Relaxed structures: ScVO4

One point defect at a time was put into ScVO4: O vacancy; Sc vacancy; V vacancy. The perfect cell has 24 atoms. Its lattice was held, and the atoms relaxed.

A neutral O vacancy in ScVO4 (I41/a), 24-atom cell, spin-polarized, relaxed in r2SCAN:
23
Lattice="-3.4297 -5.3099 0.0694 -3.4297 5.3099 0.0694 -0.1388 0 -6.8594" pbc="T T T"
O -2.381 -0.386 -6.273
Sc -4.315 -4.054 -6.048
V -4.384 1.426 -5.856
O -2.708 2.326 -5.752
O -6.475 -0.48 -5.688
O -2.561 -3.056 -5.561
O -4.066 0.366 -4.448
Sc -2.591 -1.223 -4.256
V -2.799 3.861 -4.349
O -1.257 0.482 -4.093
O -4.27 3.098 -3.775
O -3.094 -3.013 -2.925
O -5.656 -0.614 -2.8
V -0.969 1.287 -2.595
Sc -4.396 1.253 -2.502
O -2.401 2.169 -2.257
O -2.838 -0.455 -2.223
O -0.463 0.433 -1.181
O -4.521 3.066 -0.959
V -2.562 -1.361 -0.782
Sc -5.941 -1.266 -0.802
O -4.057 -2.193 -0.455
O -4.631 0.541 -0.529

A neutral O vacancy in ScVO4 (I41/a), 24-atom cell, spin-polarized, relaxed in PBEsol:
23
Lattice="-3.4193 -5.2739 0.0692 -3.4193 5.2739 0.0692 -0.1384 0 -6.8387" pbc="T T T"
O -2.335 -0.435 -6.232
Sc -4.325 -4.056 -6.03
O -2.774 2.279 -5.858
V -4.385 1.419 -5.828
O -6.466 -0.491 -5.673
O -2.522 -3.064 -5.537
O -4.088 0.343 -4.479
V -2.74 3.864 -4.286
Sc -2.555 -1.223 -4.225
O -1.269 0.503 -4.093
O -4.229 3.052 -3.782
O -3.054 -2.976 -2.91
O -5.638 -0.536 -2.745
V -0.958 1.294 -2.585
Sc -4.379 1.264 -2.483
O -2.385 2.197 -2.256
O -2.856 -0.406 -2.242
O -0.462 0.427 -1.165
O -4.527 3.03 -1.013
Sc -5.967 -1.295 -0.764
V -2.574 -1.344 -0.8
O -4.557 0.532 -0.466
O -4.053 -2.185 -0.427

A neutral O vacancy in ScVO4 (I41/a), 24-atom cell, spin-polarized, relaxed in r2SCAN+D3(BJ):
23
Lattice="-3.421 -5.2842 0.0692 -3.421 5.2842 0.0692 -0.1385 0 -6.842" pbc="T T T"
O -2.379 -0.378 -6.256
Sc -4.305 -4.031 -6.034
V -4.372 1.419 -5.846
O -6.457 -0.473 -5.672
O -2.7 2.319 -5.741
O -2.554 -3.034 -5.546
O -4.061 0.357 -4.44
V -2.782 3.844 -4.336
Sc -2.586 -1.221 -4.247
O -1.255 0.483 -4.087
O -4.255 3.082 -3.764
O -3.079 -2.997 -2.915
O -5.643 -0.603 -2.787
V -0.967 1.279 -2.587
Sc -4.39 1.247 -2.497
O -2.396 2.164 -2.252
O -2.829 -0.448 -2.221
O -0.465 0.424 -1.176
O -4.507 3.044 -0.952
V -2.556 -1.354 -0.781
Sc -5.929 -1.267 -0.794
O -4.047 -2.188 -0.457
O -4.62 0.532 -0.529

A neutral Sc vacancy in ScVO4 (I41/a), 24-atom cell, spin-polarized, relaxed in r2SCAN:
23
Lattice="-3.4297 -5.3099 0.0694 -3.4297 5.3099 0.0694 -0.1388 0 -6.8594" pbc="T T T"
O -2.411 -0.442 -6.242
O -3.046 2.381 -6.163
V -4.409 1.385 -5.915
O -2.341 -2.929 -5.736
O -6.406 -0.442 -5.588
O -4.102 0.479 -4.463
O -4.703 -2.166 -4.312
Sc -2.711 -1.355 -4.326
V -2.719 3.992 -4.268
O -1.37 0.288 -3.811
O -4.139 3.093 -3.816
O -2.865 -3.183 -2.977
O -5.709 -0.473 -2.631
V -4.339 -3.958 -2.486
Sc -4.339 1.324 -2.486
O -2.969 -0.473 -2.34
O -2.384 2.127 -2.064
O -0.449 0.288 -1.299
O -4.539 3.093 -1.155
V -2.53 -1.318 -0.772
O -3.975 -2.166 -0.659
Sc -5.967 -1.355 -0.645
O -4.576 0.479 -0.508

A neutral Sc vacancy in ScVO4 (I41/a), 24-atom cell, spin-polarized, relaxed in PBEsol:
23
Lattice="-3.4193 -5.2739 0.0692 -3.4193 5.2739 0.0692 -0.1384 0 -6.8387" pbc="T T T"
O -2.428 -0.43 -6.223
O -3.044 2.368 -6.161
V -4.395 1.368 -5.897
O -2.327 -2.906 -5.703
O -6.363 -0.43 -5.572
O -4.07 0.466 -4.44
O -4.671 -2.179 -4.308
Sc -2.695 -1.34 -4.3
V -2.692 3.963 -4.241
O -1.345 0.289 -3.81
O -4.123 3.07 -3.804
O -2.843 -3.145 -2.954
O -5.681 -0.459 -2.642
V -4.326 -3.927 -2.478
Sc -4.326 1.312 -2.478
O -2.971 -0.459 -2.314
O -2.39 2.129 -2.071
O -0.468 0.289 -1.284
O -4.529 3.07 -1.152
V -2.541 -1.311 -0.784
Sc -5.957 -1.34 -0.657
O -3.982 -2.179 -0.648
O -4.583 0.466 -0.516

A neutral Sc vacancy in ScVO4 (I41/a), 24-atom cell, spin-polarized, relaxed in r2SCAN+D3(BJ):
23
Lattice="-3.421 -5.2842 0.0692 -3.421 5.2842 0.0692 -0.1385 0 -6.842" pbc="T T T"
O -2.403 -0.428 -6.225
O -3.034 2.37 -6.14
V -4.397 1.374 -5.9
O -2.34 -2.914 -5.729
O -6.391 -0.428 -5.575
O -4.095 0.469 -4.449
O -4.691 -2.167 -4.305
Sc -2.706 -1.349 -4.315
V -2.713 3.972 -4.262
O -1.367 0.29 -3.806
O -4.132 3.077 -3.81
O -2.854 -3.161 -2.969
O -5.698 -0.469 -2.626
V -4.328 -3.933 -2.479
Sc -4.328 1.317 -2.479
O -2.959 -0.469 -2.333
O -2.381 2.123 -2.058
O -0.447 0.29 -1.291
O -4.524 3.077 -1.148
V -2.523 -1.312 -0.766
O -3.965 -2.167 -0.653
Sc -5.95 -1.349 -0.643
O -4.561 0.469 -0.509

A neutral V vacancy in ScVO4 (I41/a), 24-atom cell, spin-polarized, relaxed in r2SCAN:
23
Lattice="-3.4297 -5.3099 0.0694 -3.4297 5.3099 0.0694 -0.1388 0 -6.8594" pbc="T T T"
O -2.795 2.293 -6.296
O -2.35 -0.443 -6.161
Sc -0.979 1.254 -5.985
O -6.467 -0.443 -5.669
O -2.592 -3.016 -5.604
O -4.76 -2.275 -4.569
O -4.037 0.358 -4.293
V -2.729 3.98 -4.309
Sc -2.71 -1.344 -4.235
O -1.303 0.42 -3.961
O -4.153 3.13 -3.869
O -2.926 -3.069 -2.873
O -5.693 -0.405 -2.857
V -4.339 -3.981 -2.486
Sc -4.339 1.417 -2.486
O -2.323 2.241 -2.168
O -2.986 -0.405 -2.114
O -0.516 0.42 -1.149
O -4.525 3.13 -1.102
Sc -5.968 -1.344 -0.736
V -2.519 -1.33 -0.732
O -4.641 0.358 -0.678
O -3.919 -2.275 -0.402

A neutral V vacancy in ScVO4 (I41/a), 24-atom cell, spin-polarized, relaxed in PBEsol:
23
Lattice="-3.4193 -5.2739 0.0692 -3.4193 5.2739 0.0692 -0.1384 0 -6.8387" pbc="T T T"
O -2.359 -0.315 -6.149
Sc -0.976 1.296 -5.967
O -2.718 2.493 -6.003
O -2.653 -2.781 -5.861
O -6.431 -0.315 -5.646
O -4.644 -2.297 -4.471
V -2.768 3.862 -4.435
Sc -2.714 -1.358 -4.249
O -4.003 0.285 -4.18
O -1.348 0.397 -3.919
O -4.196 3.101 -3.885
O -5.674 -0.475 -2.963
O -2.88 -3.083 -2.892
V -4.326 -3.949 -2.478
Sc -4.326 1.386 -2.478
O -2.352 2.191 -2.133
O -2.978 -0.475 -1.993
O -0.466 0.397 -1.176
O -4.456 3.101 -1.071
O -4.649 0.285 -0.776
Sc -5.938 -1.358 -0.707
V -2.465 -1.412 -0.59
O -4.008 -2.297 -0.485

A neutral V vacancy in ScVO4 (I41/a), 24-atom cell, spin-polarized, relaxed in r2SCAN+D3(BJ):
23
Lattice="-3.421 -5.2842 0.0692 -3.421 5.2842 0.0692 -0.1385 0 -6.842" pbc="T T T"
O -2.797 2.281 -6.271
O -2.347 -0.436 -6.149
Sc -0.976 1.252 -5.969
O -6.448 -0.436 -5.651
O -2.576 -3.003 -5.598
O -4.742 -2.266 -4.555
O -4.037 0.362 -4.298
V -2.721 3.961 -4.293
Sc -2.704 -1.336 -4.226
O -1.298 0.413 -3.954
O -4.143 3.111 -3.86
O -2.916 -3.053 -2.863
O -5.677 -0.404 -2.837
V -0.907 1.321 -2.548
Sc -4.328 1.407 -2.479
O -2.32 2.231 -2.164
O -2.979 -0.404 -2.121
O -0.517 0.413 -1.143
O -4.513 3.111 -1.099
Sc -5.952 -1.336 -0.732
V -2.515 -1.323 -0.735
O -4.619 0.362 -0.661
O -3.914 -2.266 -0.404
